Relaxed structures from a DFT study of Li on Zn's site at the coherent twin boundary on (111) in ZnSe (F-43m)

They can include metastable forms and reference structures, such as a clean host or a free molecule. Learned potentials proposed many of the starting structures, and made any amorphous part.

A guest at one site (LiSe120Zn119, charge -1), relaxed in r2SCAN:
240
Lattice="12.0207 -6.9402 0 0 13.8803 0 0 0 32.7394" pbc="T T T"
Zn 6.007 -3.468 0.002
Zn 0.002 0.001 0.011
Zn 4.005 0.001 0.011
Zn 8.011 0.002 0.002
Zn 2.004 3.468 0.01
Zn 10.021 3.472 0.002
Zn 0 6.936 0.002
Zn 4.008 6.936 0.002
Zn 8.018 6.943 0.002
Se 6.004 -3.466 2.445
Se 10.008 -3.464 2.429
Se 0.009 0.005 2.446
Se 3.999 0.005 2.446
Se 8.008 0.004 2.445
Se 2.004 3.461 2.446
Se 6.021 3.476 2.429
Se 10.024 3.474 2.445
Se 0 6.932 2.445
Se 4.007 6.932 2.445
Se 8.021 6.944 2.445
Se 2.004 10.399 2.429
Zn 8.012 -4.619 3.267
Zn 12.004 -4.617 3.301
Zn 10.01 -1.158 3.267
Zn 5.996 -1.148 3.276
Zn 4.024 2.323 3.301
Zn 8.017 2.321 3.267
Zn 2.004 5.767 3.276
Zn 6.019 5.782 3.267
Zn 10.032 5.792 3.276
Zn 0.006 9.248 3.267
Zn 4.002 9.248 3.267
Zn 2.004 12.704 3.301
Se 12.008 -4.619 5.706
Se 6 -1.15 5.721
Se 10.006 -1.148 5.713
Se 4.021 2.321 5.706
Se 8.028 2.319 5.714
Se 12.019 2.299 5.713
Se 2.004 5.77 5.721
Se 6.023 5.792 5.714
Se 10.029 5.79 5.721
Se 4.009 9.239 5.714
Se 8.001 9.259 5.713
Se 2.004 12.708 5.706
Zn 10.038 -5.749 6.51
Zn 8.002 -2.306 6.525
Zn 12.002 -2.348 6.511
Li 2.004 1.157 6.547
Zn 5.99 1.19 6.51
Zn 10.018 1.157 6.532
Zn 4.026 4.592 6.51
Zn 8.027 4.634 6.525
Zn 2.004 8.082 6.525
Zn 6.011 8.097 6.532
Zn 0.04 11.568 6.511
Zn 3.968 11.568 6.51
Se 10.023 -5.776 8.99
Se 8.012 -2.312 8.993
Se 12.018 -2.322 8.99
Se 2.004 1.157 9.03
Se 6.005 1.164 8.99
Se 10.018 1.157 8.998
Se 4.011 4.618 8.99
Se 8.017 4.628 8.993
Se 2.004 8.094 8.993
Se 6.011 8.097 8.998
Se 0.009 11.568 8.99
Se 3.998 11.568 8.99
Zn 8.023 -4.63 9.799
Zn 6.001 -1.151 9.789
Zn 10.024 -1.163 9.799
Zn 2.004 -1.12 9.815
Zn 0.033 2.295 9.815
Zn 3.975 2.295 9.815
Zn 8.005 2.31 9.799
Zn 2.004 5.772 9.789
Zn 6.004 5.777 9.799
Zn 10.027 5.789 9.789
Zn 0.002 9.262 9.799
Zn 4.005 9.263 9.799
Se 8.012 -4.624 12.266
Se 12.012 -4.621 12.286
Se 6.007 -1.154 12.26
Se 10.014 -1.156 12.266
Se 4.016 2.319 12.286
Se 8.016 2.316 12.266
Se 2.004 5.779 12.26
Se 6.014 5.784 12.266
Se 10.022 5.786 12.26
Se 0.002 9.25 12.266
Se 4.006 9.25 12.266
Se 2.004 12.713 12.286
Zn 6.007 -3.467 13.07
Zn 10.013 -3.468 13.083
Zn 0.004 0.002 13.077
Zn 4.003 0.002 13.077
Zn 8.01 0.001 13.07
Zn 2.004 3.465 13.077
Zn 6.015 3.472 13.083
Zn 10.021 3.473 13.07
Zn 0.001 6.936 13.07
Zn 4.006 6.936 13.07
Zn 8.019 6.941 13.07
Zn 2.004 10.405 13.083
Se 6.009 -3.469 15.536
Se 10.013 -3.468 15.546
Se -0.001 -0.001 15.544
Se 4.008 -0.001 15.544
Se 8.013 0.001 15.536
Se 2.004 3.471 15.544
Se 6.015 3.473 15.546
Se 10.019 3.471 15.536
Se 0 6.938 15.536
Se 4.007 6.938 15.536
Se 8.015 6.941 15.536
Se 2.004 10.405 15.546
Zn 10.017 1.157 16.347
Zn 6.01 8.097 16.347
Zn 10.017 -5.783 16.352
Zn 4.006 -2.314 16.352
Zn 8.01 -2.311 16.352
Zn 2.004 1.157 16.352
Zn 6.011 1.157 16.352
Zn -0.001 4.626 16.352
Zn 4.008 4.626 16.352
Zn 8.018 4.629 16.352
Zn 2.004 8.092 16.352
Zn 0.001 11.566 16.352
Se 10.017 -5.783 18.813
Se 4.007 -2.314 18.813
Se 8.012 -2.312 18.813
Se 2.004 1.157 18.813
Se 6.011 1.157 18.813
Se 10.017 1.157 18.808
Se 0 4.627 18.813
Se 4.008 4.627 18.813
Se 8.016 4.628 18.813
Se 2.004 8.095 18.813
Se 6.01 8.097 18.808
Se 0 11.566 18.813
Zn 8.013 -4.626 19.626
Zn 2.003 -1.157 19.627
Zn 6.009 -1.156 19.628
Zn 10.016 -1.156 19.626
Zn 0 2.313 19.627
Zn 4.007 2.313 19.627
Zn 8.015 2.314 19.626
Zn 2.004 5.782 19.628
Zn 6.011 5.784 19.626
Zn 10.019 5.784 19.628
Zn 0 9.252 19.626
Zn 4.007 9.252 19.626
Se 8.013 -4.627 22.082
Se 2.003 -1.157 22.083
Se 6.01 -1.157 22.084
Se 10.017 -1.157 22.082
Se 0 2.314 22.083
Se 4.007 2.314 22.083
Se 8.014 2.314 22.082
Se 2.003 5.783 22.084
Se 6.011 5.784 22.082
Se 10.018 5.784 22.084
Se 0 9.253 22.082
Se 4.007 9.253 22.082
Zn 6.01 -3.47 22.908
Zn 10.017 -3.47 22.908
Zn 0 0 22.907
Zn 4.006 0 22.907
Zn 8.014 0 22.908
Zn 2.003 3.469 22.907
Zn 6.011 3.47 22.908
Zn 10.018 3.47 22.908
Zn -0.001 6.94 22.908
Zn 4.007 6.94 22.908
Zn 8.014 6.941 22.908
Zn 2.003 10.41 22.908
Se 6.01 -3.47 25.365
Se 10.017 -3.47 25.366
Se 0.001 0 25.365
Se 4.006 0 25.365
Se 8.014 0 25.365
Se 2.003 3.469 25.365
Se 6.011 3.47 25.366
Se 10.018 3.47 25.365
Se 0 6.94 25.365
Se 4.007 6.94 25.365
Se 8.014 6.94 25.365
Se 2.003 10.41 25.366
Zn 8.014 -4.627 26.191
Zn 2.004 -1.157 26.191
Zn 6.01 -1.156 26.189
Zn 10.017 -1.157 26.191
Zn 0 2.313 26.191
Zn 4.007 2.313 26.191
Zn 8.014 2.313 26.191
Zn 2.004 5.783 26.189
Zn 6.011 5.784 26.191
Zn 10.018 5.784 26.189
Zn 0 9.253 26.191
Zn 4.007 9.253 26.191
Se 8.013 -4.627 28.639
Se 2.004 -1.156 28.638
Se 6.009 -1.156 28.635
Se 10.017 -1.157 28.639
Se 0 2.313 28.638
Se 4.007 2.313 28.638
Se 8.014 2.313 28.639
Se 2.004 5.782 28.635
Se 6.011 5.784 28.639
Se 10.019 5.784 28.635
Se 0 9.253 28.639
Se 4.007 9.253 28.639
Zn 10.018 -5.784 29.465
Zn 4.007 -2.313 29.465
Zn 8.011 -2.312 29.463
Zn 2.004 1.157 29.468
Zn 6.01 1.157 29.465
Zn 10.017 1.157 29.468
Zn 0 4.626 29.465
Zn 4.007 4.626 29.465
Zn 8.016 4.628 29.463
Zn 2.004 8.094 29.463
Zn 6.011 8.097 29.468
Zn 0 11.567 29.465
Se 10.02 -5.783 31.909
Se 4.006 -2.312 31.909
Se 8.008 -2.31 31.907
Se 2.004 1.157 31.911
Se 6.008 1.157 31.909
Se 10.017 1.157 31.913
Se 0.001 4.625 31.909
Se 4.007 4.625 31.909
Se 8.02 4.63 31.906
Se 2.004 8.09 31.907
Se 6.011 8.097 31.913
Se 0.002 11.568 31.909
Zn 10.012 -3.467 32.732
Zn 6.016 3.473 32.732
Zn 2.004 10.404 32.732

A guest at one site (LiSe120Zn119, charge -1), relaxed in r2SCAN:
240
Lattice="12.0207 -6.9402 0 0 13.8803 0 0 0 32.7394" pbc="T T T"
Zn 0 0 -0.002
Zn 4.007 0.001 0.001
Zn 8.014 0 -0.002
Zn 2.005 3.469 0.001
Zn 6.009 3.469 0.001
Zn 4.007 6.94 -0.002
Se 10.016 -3.468 2.44
Se 0.001 0.001 2.442
Se 4.007 0.003 2.444
Se 8.013 0.001 2.442
Se 12.019 0 2.44
Se 2.006 3.468 2.444
Se 6.008 3.468 2.444
Se 10.019 3.472 2.44
Se 4.007 6.938 2.442
Se 8.016 6.94 2.44
Se 2.004 10.408 2.44
Se 6.01 10.408 2.44
Zn 8.014 -4.627 3.269
Zn 2.006 -1.159 3.27
Zn 6.008 -1.159 3.27
Zn 10.015 -1.156 3.272
Zn 0 2.316 3.27
Zn 4.007 2.313 3.3
Zn 8.014 2.316 3.27
Zn 2.001 5.782 3.27
Zn 6.013 5.782 3.27
Zn 10.019 5.784 3.272
Zn 0 9.253 3.269
Zn 4.007 9.251 3.272
Se 8.014 -4.627 5.712
Se 12.019 -4.624 5.708
Se 6.01 -1.16 5.708
Se 10.017 -1.156 5.716
Se 4.007 2.313 5.731
Se 8.016 2.316 5.708
Se 2 5.784 5.708
Se 6.014 5.784 5.708
Se 10.018 5.784 5.716
Se 0 9.253 5.712
Se 4.007 9.252 5.716
Se 2.004 12.72 5.708
Zn 10.02 -5.78 6.545
Zn 8.01 -2.312 6.545
Zn 10.015 1.16 6.545
Zn 2.003 8.093 6.545
Zn 6.012 8.093 6.545
Zn 0.004 11.568 6.545
Zn 4.007 -2.311 6.551
Zn 1.992 1.15 6.578
Zn 6.022 1.15 6.578
Zn 0.002 4.626 6.552
Zn 4.007 4.64 6.578
Zn 8.012 4.626 6.551
Se 4.007 -2.302 9.002
Se 8.025 -2.323 8.997
Se 1.984 1.145 8.988
Se 6.03 1.145 8.988
Se 10.031 1.152 8.998
Se 0.01 4.621 9.002
Se 4.007 4.649 8.988
Se 8.004 4.621 9.002
Se 12.01 4.617 8.997
Se 2 8.111 8.997
Se 6.014 8.111 8.997
Se 10.004 8.092 8.997
Zn 8.014 -4.627 9.814
Zn 10.029 -1.164 9.804
Zn 1.986 -1.125 9.791
Zn 6.028 -1.125 9.791
Zn 0.019 2.282 9.791
Li 4.007 2.313 9.807
Zn 7.995 2.282 9.791
Zn 2.041 5.782 9.791
Zn 5.974 5.782 9.791
Zn 10.006 5.777 9.804
Zn 0 9.253 9.814
Zn 4.007 9.267 9.804
Se 8.014 -4.627 12.272
Se 2.011 -1.154 12.263
Se 6.003 -1.154 12.263
Se 10.015 -1.156 12.266
Se 0.006 2.319 12.263
Se 4.007 2.313 12.288
Se 8.008 2.318 12.263
Se 2.002 5.776 12.263
Se 6.012 5.776 12.263
Se 10.019 5.785 12.266
Se 0 9.253 12.272
Se 4.007 9.251 12.266
Zn 6.008 -3.461 13.069
Zn 10.027 -3.473 13.07
Zn 0.01 0.005 13.064
Zn 4.007 0.041 13.082
Zn 8.004 0.006 13.064
Zn 2.039 3.449 13.082
Zn 5.975 3.449 13.082
Zn 10.008 3.467 13.069
Zn 0.007 6.933 13.069
Zn 4.007 6.928 13.064
Zn 8.007 6.933 13.069
Zn 2.006 10.419 13.069
Se 10.016 -3.468 15.537
Se 0.003 0.002 15.534
Se 8.011 0.002 15.534
Se 12.018 0 15.537
Se 10.019 3.472 15.537
Se 4.007 6.937 15.534
Se 8.017 6.94 15.537
Se 2.005 10.408 15.537
Se 6.009 10.408 15.537
Se 4.007 -0.01 15.553
Se 1.995 3.475 15.553
Se 6.019 3.475 15.554
Zn 10.021 -5.782 16.343
Zn 8.011 -2.311 16.343
Zn 2.008 1.159 16.348
Zn 6.006 1.159 16.348
Zn 10.014 1.158 16.343
Zn 4.007 4.622 16.348
Zn 2.004 8.093 16.343
Zn 6.01 8.093 16.343
Zn 0.003 11.569 16.343
Zn 12.017 -2.312 16.354
Zn 8.017 4.628 16.354
Zn 4.007 11.563 16.354
Se 10.018 -5.783 18.809
Se 8.012 -2.313 18.809
Se 12.017 -2.311 18.817
Se 2.003 1.156 18.814
Se 6.011 1.156 18.814
Se 10.016 1.157 18.809
Se 4.007 4.627 18.814
Se 8.018 4.629 18.817
Se 2.003 8.095 18.809
Se 6.011 8.095 18.809
Se 0.001 11.567 18.809
Se 4.007 11.562 18.817
Zn 8.014 -4.627 19.619
Zn 2.004 -1.157 19.623
Zn 6.01 -1.157 19.623
Zn 10.013 -1.155 19.624
Zn 0 2.314 19.623
Zn 4.007 2.313 19.623
Zn 8.014 2.314 19.623
Zn 2.003 5.783 19.623
Zn 6.011 5.783 19.623
Zn 10.021 5.785 19.624
Zn 4.007 9.249 19.624
Zn 0 9.253 19.619
Se 8.014 -4.627 22.081
Se 2.003 -1.157 22.084
Se 6.01 -1.157 22.084
Se 10.015 -1.156 22.084
Se -0.001 2.313 22.084
Se 4.007 2.313 22.084
Se 8.014 2.313 22.084
Se 2.003 5.784 22.084
Se 6.011 5.784 22.084
Se 10.019 5.784 22.084
Se 0 9.253 22.081
Se 4.007 9.251 22.084
Zn 6.01 -3.471 22.903
Zn 10.016 -3.47 22.903
Zn 0.001 0 22.905
Zn 4.007 0 22.903
Zn 8.013 0 22.905
Zn 2.003 3.47 22.903
Zn 6.01 3.47 22.903
Zn 10.018 3.47 22.903
Zn -0.001 6.94 22.903
Zn 4.007 6.939 22.905
Zn 8.014 6.94 22.903
Zn 2.003 10.409 22.903
Se 6.01 -3.471 25.365
Se 10.017 -3.47 25.365
Se 0 0 25.367
Se 4.007 0 25.366
Se 8.013 0 25.367
Se 2.003 3.47 25.366
Se 6.01 3.47 25.366
Se 10.017 3.47 25.365
Se 0 6.94 25.365
Se 4.007 6.94 25.367
Se 8.014 6.94 25.365
Se 2.003 10.41 25.365
Zn 8.014 -4.627 26.187
Zn 2.004 -1.157 26.187
Zn 6.01 -1.157 26.187
Zn 10.017 -1.157 26.187
Zn 0 2.314 26.187
Zn 4.007 2.313 26.187
Zn 8.014 2.314 26.187
Zn 2.003 5.783 26.187
Zn 6.011 5.783 26.187
Zn 10.017 5.783 26.187
Zn 0 9.253 26.187
Zn 4.007 9.253 26.187
Se 8.014 -4.627 28.638
Se 2.004 -1.157 28.638
Se 6.01 -1.157 28.638
Se 10.018 -1.157 28.638
Se 0 2.313 28.638
Se 4.007 2.313 28.638
Se 8.014 2.313 28.638
Se 2.003 5.783 28.638
Se 6.01 5.783 28.638
Se 10.017 5.783 28.638
Se 0 9.253 28.638
Se 4.007 9.254 28.638
Zn 10.018 -5.784 29.461
Zn 4.007 -2.313 29.462
Zn 8.014 -2.313 29.461
Zn 2.004 1.157 29.462
Zn 6.01 1.157 29.462
Zn 10.017 1.157 29.461
Zn 0 4.626 29.462
Zn 4.007 4.627 29.462
Zn 8.014 4.626 29.462
Zn 2.004 8.096 29.461
Zn 6.01 8.096 29.461
Zn 0 11.567 29.461
Se 10.018 -5.783 31.909
Se 4.007 -2.313 31.91
Se 8.013 -2.313 31.909
Se 2.004 1.157 31.91
Se 6.01 1.157 31.91
Se 10.017 1.157 31.909
Se 0.001 4.626 31.91
Se 4.007 4.626 31.91
Se 8.013 4.626 31.91
Se 2.003 8.096 31.909
Se 6.01 8.096 31.909
Se 0.001 11.567 31.909
Zn 10.017 -3.469 32.735
Zn 10.018 3.471 32.735
Zn -0.001 6.94 32.735
Zn 8.015 6.94 32.735
Zn 2.004 10.409 32.735
Zn 6.01 10.409 32.735

A guest at one site (LiSe120Zn119, charge -1), relaxed in r2SCAN:
240
Lattice="12.0207 -6.9402 0 0 13.8803 0 0 0 32.7394" pbc="T T T"
Zn 0.015 0.008 0.004
Zn 4.007 -0.02 0.029
Zn 8 0.008 0.004
Zn 1.987 3.48 0.029
Zn 6.027 3.48 0.029
Zn 4.007 6.924 0.004
Se 10.005 -3.464 2.443
Se 0.011 0.006 2.449
Se 4.007 -0.016 2.435
Se 8.003 0.006 2.449
Se 12.01 0.008 2.443
Se 1.99 3.478 2.435
Se 6.024 3.478 2.435
Se 10.03 3.476 2.443
Se 4.007 6.928 2.449
Se 8.025 6.948 2.443
Se 2.002 10.396 2.443
Se 6.012 10.396 2.443
Zn 2.042 -1.155 3.234
Zn 5.972 -1.155 3.234
Zn 10.005 -1.149 3.249
Zn 0.021 2.346 3.234
Zn 7.994 2.346 3.234
Zn 1.986 5.749 3.234
Zn 6.028 5.749 3.234
Zn 10.03 5.791 3.249
Zn 4.007 9.239 3.25
Zn 8.014 -4.627 3.254
Li 4.007 2.313 3.261
Zn 0 9.254 3.255
Se 8.014 -4.627 5.714
Se 10.019 -1.158 5.712
Se 2.003 -1.149 5.707
Se 6.012 -1.149 5.707
Se 0.006 2.309 5.707
Se 4.007 2.313 5.736
Se 8.008 2.309 5.707
Se 2.011 5.781 5.707
Se 6.004 5.781 5.707
Se 10.016 5.783 5.712
Se 0 9.254 5.714
Se 4.007 9.255 5.712
Zn 10.027 -5.779 6.519
Zn 4.007 -2.302 6.515
Zn 8.006 -2.307 6.518
Zn 2.038 1.177 6.533
Zn 5.976 1.177 6.532
Zn 10.008 1.161 6.519
Zn 0.01 4.621 6.515
Zn 4.007 4.587 6.533
Zn 8.005 4.621 6.515
Zn 2.005 8.087 6.518
Zn 6.01 8.087 6.518
Zn 0.009 11.573 6.519
Se 10.017 -5.783 8.992
Se 4.007 -2.312 8.992
Se 8.014 -2.314 8.992
Se 1.997 1.153 9.01
Se 6.017 1.153 9.01
Se 10.018 1.157 8.992
Se 0.001 4.626 8.992
Se 4.007 4.634 9.01
Se 8.013 4.626 8.992
Se 2.004 8.097 8.992
Se 6.011 8.097 8.992
Se 0 11.567 8.992
Zn 8.014 -4.627 9.801
Zn 2.003 -1.158 9.808
Zn 6.011 -1.158 9.808
Zn 10.019 -1.158 9.801
Zn -0.001 2.314 9.808
Zn 4.007 2.313 9.798
Zn 8.015 2.314 9.808
Zn 2.003 5.784 9.808
Zn 6.011 5.784 9.808
Zn 10.016 5.783 9.801
Zn 0 9.254 9.801
Zn 4.007 9.255 9.801
Se 8.014 -4.627 12.266
Se 12.019 -4.625 12.271
Se 6.01 -1.159 12.271
Se 10.016 -1.156 12.265
Se 4.007 2.313 12.268
Se 8.016 2.315 12.271
Se 2.001 5.784 12.271
Se 6.013 5.784 12.271
Se 10.019 5.784 12.265
Se 0 9.254 12.266
Se 4.007 9.252 12.265
Se 2.004 12.721 12.271
Zn 10.016 -3.468 13.08
Zn 0.001 0 13.078
Zn 4.007 0.002 13.079
Zn 8.013 0.001 13.078
Zn 12.019 0.001 13.08
Zn 2.005 3.469 13.079
Zn 6.009 3.469 13.079
Zn 10.019 3.472 13.08
Zn 4.007 6.939 13.078
Zn 8.016 6.941 13.08
Zn 2.004 10.408 13.08
Zn 6.01 10.408 13.08
Se 6.01 -3.471 15.54
Se 10.016 -3.469 15.54
Se 0 0 15.539
Se 4.007 0 15.541
Se 8.014 0 15.539
Se 2.003 3.47 15.54
Se 6.011 3.47 15.541
Se 10.018 3.471 15.54
Se -0.001 6.941 15.54
Se 4.007 6.94 15.54
Se 8.015 6.941 15.54
Se 2.004 10.409 15.54
Zn 10.018 -5.783 16.355
Zn 4.007 -2.314 16.354
Zn 8.013 -2.313 16.355
Zn 2.004 1.157 16.355
Zn 6.01 1.157 16.355
Zn 10.017 1.157 16.355
Zn 0 4.627 16.354
Zn 4.007 4.627 16.355
Zn 8.014 4.627 16.354
Zn 2.004 8.096 16.355
Zn 6.011 8.096 16.355
Zn 0.001 11.567 16.355
Se 10.018 -5.783 18.812
Se 4.007 -2.314 18.811
Se 8.014 -2.313 18.812
Se 2.003 1.157 18.812
Se 6.011 1.157 18.812
Se 10.017 1.157 18.812
Se 0 4.627 18.811
Se 4.007 4.627 18.812
Se 8.014 4.627 18.811
Se 2.003 8.097 18.812
Se 6.011 8.097 18.812
Se 0 11.567 18.812
Zn 8.014 -4.627 19.63
Zn 2.004 -1.157 19.63
Zn 6.01 -1.157 19.63
Zn 10.017 -1.157 19.631
Zn 0 2.314 19.63
Zn 4.007 2.313 19.63
Zn 8.014 2.314 19.63
Zn 2.003 5.783 19.63
Zn 6.011 5.783 19.63
Zn 10.017 5.783 19.631
Zn 0 9.254 19.63
Zn 4.007 9.253 19.631
Se 8.014 -4.627 22.082
Se 2.004 -1.157 22.082
Se 6.01 -1.157 22.082
Se 10.017 -1.157 22.082
Se 0 2.314 22.082
Se 4.007 2.313 22.082
Se 8.014 2.314 22.082
Se 2.003 5.783 22.082
Se 6.011 5.783 22.082
Se 10.017 5.783 22.082
Se 0 9.253 22.082
Se 4.007 9.253 22.082
Zn 6.01 -3.47 22.912
Zn 10.017 -3.47 22.912
Zn 0.001 0 22.909
Zn 4.007 0 22.911
Zn 8.013 0 22.909
Zn 2.004 3.47 22.911
Zn 6.01 3.47 22.911
Zn 10.018 3.47 22.912
Zn 0 6.94 22.912
Zn 4.007 6.939 22.909
Zn 8.014 6.94 22.912
Zn 2.003 10.41 22.912
Se 6.01 -3.471 25.366
Se 10.017 -3.47 25.366
Se 0.002 0.001 25.362
Se 4.007 0 25.365
Se 8.012 0.001 25.362
Se 2.004 3.47 25.365
Se 6.01 3.47 25.365
Se 10.018 3.47 25.366
Se 0 6.94 25.366
Se 4.007 6.938 25.362
Se 8.014 6.94 25.366
Se 2.003 10.41 25.366
Zn 8.014 -4.627 26.196
Zn 2.004 -1.156 26.194
Zn 6.01 -1.156 26.194
Zn 10.015 -1.155 26.192
Zn 0.001 2.313 26.194
Zn 4.007 2.313 26.197
Zn 8.013 2.313 26.194
Zn 2.004 5.783 26.194
Zn 6.01 5.783 26.194
Zn 10.02 5.785 26.192
Zn 0 9.254 26.197
Zn 4.007 9.251 26.192
Se 8.014 -4.627 28.641
Se 2.005 -1.155 28.637
Se 6.009 -1.155 28.637
Se 10.011 -1.153 28.635
Se 0.002 2.314 28.637
Se 4.007 2.313 28.639
Se 8.012 2.314 28.637
Se 2.004 5.781 28.637
Se 6.01 5.781 28.637
Se 10.023 5.787 28.635
Se 4.007 9.247 28.635
Se 0 9.254 28.641
Zn 10.021 -5.781 29.469
Zn 8.01 -2.312 29.469
Zn 12.015 -2.31 29.46
Zn 2.005 1.158 29.478
Zn 6.009 1.158 29.478
Zn 10.014 1.159 29.469
Zn 4.007 4.625 29.478
Zn 8.019 4.63 29.46
Zn 2.003 8.093 29.469
Zn 6.011 8.093 29.469
Zn 0.004 11.569 29.469
Zn 4.007 11.561 29.46
Se 10.024 -5.779 31.912
Se 8.007 -2.31 31.912
Se 12.011 -2.308 31.897
Se 2.012 1.161 31.914
Se 6.002 1.162 31.914
Se 10.011 1.161 31.912
Se 4.007 4.617 31.914
Se 8.024 4.632 31.897
Se 2.003 8.089 31.912
Se 6.011 8.089 31.912
Se 0.007 11.571 31.912
Se 4.007 11.555 31.897
Zn 10.015 -3.463 32.735
Zn 12.013 -0.002 32.735
Zn 10.02 3.478 32.735
Zn 8.022 6.938 32.735
Zn 2.009 10.405 32.735
Zn 6.005 10.405 32.735
